Relaxed structures: Im-3m Fe(110) on Pnma YScO3(001)

8 cells of Fe(110) on 1 of YScO3(001), with [001] along [100]; the film is strained by +0.1% and −2.3% in the plane and +1.2% along its normal. The learned potential PET-MAD placed the film on the substrate, for up to three pairs of terminations. DFT then relaxed up to 6 Å on each side of the interface, with the rest of the substrate held and the rest of the film rigid, and the same atoms of each slab alone.

The interface (Fe48O42Sc14Y14), relaxed in r2SCAN+rVV10:
118
Lattice="5.7148 0 0 0 7.8883 0 0 0 43.2" pbc="T T F"
O 2.092 0.181 6.691
O 2.09 3.762 6.688
O 0.326 5.915 6.957
Y 3.076 1.974 7.428
Sc 0.224 3.983 7.472
Y 2.609 5.918 7.46
Sc 0.224 7.848 7.478
O 5.346 1.972 7.724
O 4.062 4.486 8.545
O 4.067 7.343 8.547
O 1.082 4.363 9.235
O 1.086 7.458 9.235
O 2.532 1.971 9.503
Y 5.357 5.912 10.013
Sc 2.9 3.961 10.18
Sc 2.902 7.87 10.18
Y 0.382 1.973 10.29
O 3.196 5.916 10.881
O 4.611 0.572 11.22
O 4.612 3.376 11.219
O 1.756 0.532 11.852
O 1.756 3.413 11.852
O 0.326 5.916 12.175
Y 3.221 1.972 12.775
Sc 0 0 12.877
Sc 0 3.944 12.877
Y 2.494 5.916 12.98
O 5.389 1.972 13.579
O 3.959 4.476 13.903
O 3.959 7.357 13.903
O 1.102 4.476 14.56
O 1.102 7.357 14.56
O 2.531 1.972 14.884
Y 5.351 5.916 15.483
Sc 2.857 0 15.586
Sc 2.857 3.944 15.586
Y 0.364 1.972 15.688
O 3.183 5.916 16.288
O 4.613 0.532 16.611
O 4.613 3.413 16.611
O 1.756 0.532 17.269
O 1.756 3.413 17.269
O 0.326 5.916 17.592
Y 3.221 1.972 18.192
Sc 0 0 18.294
Sc 0 3.944 18.294
Y 2.494 5.916 18.397
O 5.389 1.972 18.996
O 3.959 4.476 19.32
O 3.959 7.357 19.32
O 1.114 4.498 19.939
O 1.088 7.368 19.987
O 2.528 1.962 20.309
Y 5.36 5.897 20.899
Sc 2.837 3.936 20.962
Sc 2.844 7.883 21
Y 0.34 1.95 21.135
O 3.186 5.909 21.631
O 4.588 3.414 22.012
O 4.565 0.53 22.113
O 1.644 3.411 22.609
O 1.704 0.517 22.692
O 0.334 5.903 23.023
Y 3.17 2.046 23.522
Sc 5.649 3.972 23.745
Y 2.551 5.852 23.741
Sc 5.695 7.869 23.769
O 5.27 1.963 24.502
O 3.719 4.173 24.519
O 4.04 7.199 24.861
Fe 2.679 3.338 26.248
Fe 1.313 1.289 26.284
Fe 4.136 1.29 26.288
Fe 4.194 5.215 26.299
Fe 5.626 3.224 26.375
Fe 1.217 5.245 26.424
Fe 2.663 7.219 26.372
Fe 5.588 7.181 26.436
Fe 2.714 1.304 28.347
Fe 4.128 3.267 28.345
Fe 5.562 1.295 28.353
Fe 1.292 3.268 28.371
Fe 2.714 5.243 28.382
Fe 5.553 5.235 28.401
Fe 1.285 7.222 28.404
Fe 4.125 7.215 28.405
Fe 1.282 1.303 30.397
Fe 4.131 1.301 30.397
Fe 2.705 3.273 30.395
Fe 5.561 3.266 30.403
Fe 1.276 5.241 30.412
Fe 4.131 5.241 30.415
Fe 2.702 7.218 30.415
Fe 5.565 7.218 30.416
Fe 2.705 1.299 32.445
Fe 5.562 1.299 32.445
Fe 1.276 3.271 32.445
Fe 4.134 3.271 32.445
Fe 2.705 5.243 32.445
Fe 5.562 5.243 32.445
Fe 1.276 7.215 32.445
Fe 4.134 7.215 32.445
Fe 1.276 1.299 34.489
Fe 4.134 1.299 34.489
Fe 2.705 3.271 34.489
Fe 5.562 3.271 34.489
Fe 1.276 5.243 34.489
Fe 4.134 5.243 34.489
Fe 2.705 7.215 34.489
Fe 5.562 7.215 34.489
Fe 2.705 1.299 36.532
Fe 5.562 1.299 36.532
Fe 1.276 3.271 36.532
Fe 4.134 3.271 36.532
Fe 2.705 5.243 36.532
Fe 5.562 5.243 36.532
Fe 1.276 7.215 36.532
Fe 4.134 7.215 36.532

The strained slab of Im-3m Fe(110) alone (Fe48), relaxed in r2SCAN+rVV10:
48
Lattice="5.7148 0 0 0 7.8883 0 0 0 24" pbc="T T F"
Fe 0.955 1.308 6.904
Fe 3.813 1.308 6.904
Fe 2.384 3.28 6.904
Fe 5.241 3.28 6.904
Fe 0.955 5.252 6.904
Fe 3.813 5.252 6.904
Fe 2.384 7.224 6.904
Fe 5.241 7.224 6.904
Fe 2.384 1.308 8.928
Fe 5.241 1.308 8.928
Fe 0.955 3.28 8.928
Fe 3.812 3.28 8.928
Fe 2.384 5.252 8.928
Fe 5.241 5.252 8.928
Fe 0.955 7.224 8.928
Fe 3.812 7.224 8.928
Fe 0.955 1.308 10.971
Fe 3.812 1.308 10.971
Fe 2.384 3.28 10.971
Fe 5.241 3.28 10.971
Fe 0.955 5.252 10.971
Fe 3.812 5.252 10.971
Fe 2.384 7.224 10.971
Fe 5.241 7.224 10.971
Fe 2.384 1.308 13.022
Fe 5.241 1.308 13.022
Fe 0.955 3.28 13.022
Fe 3.812 3.28 13.022
Fe 2.384 5.252 13.022
Fe 5.241 5.252 13.022
Fe 0.955 7.224 13.022
Fe 3.812 7.224 13.022
Fe 0.955 1.308 15.065
Fe 3.812 1.308 15.065
Fe 2.384 3.28 15.065
Fe 5.241 3.28 15.065
Fe 0.955 5.252 15.065
Fe 3.812 5.252 15.065
Fe 2.384 7.224 15.065
Fe 5.241 7.224 15.065
Fe 2.384 1.308 17.109
Fe 5.241 1.308 17.109
Fe 0.955 3.28 17.109
Fe 3.812 3.28 17.109
Fe 2.384 5.252 17.109
Fe 5.241 5.252 17.109
Fe 0.955 7.224 17.109
Fe 3.812 7.224 17.109
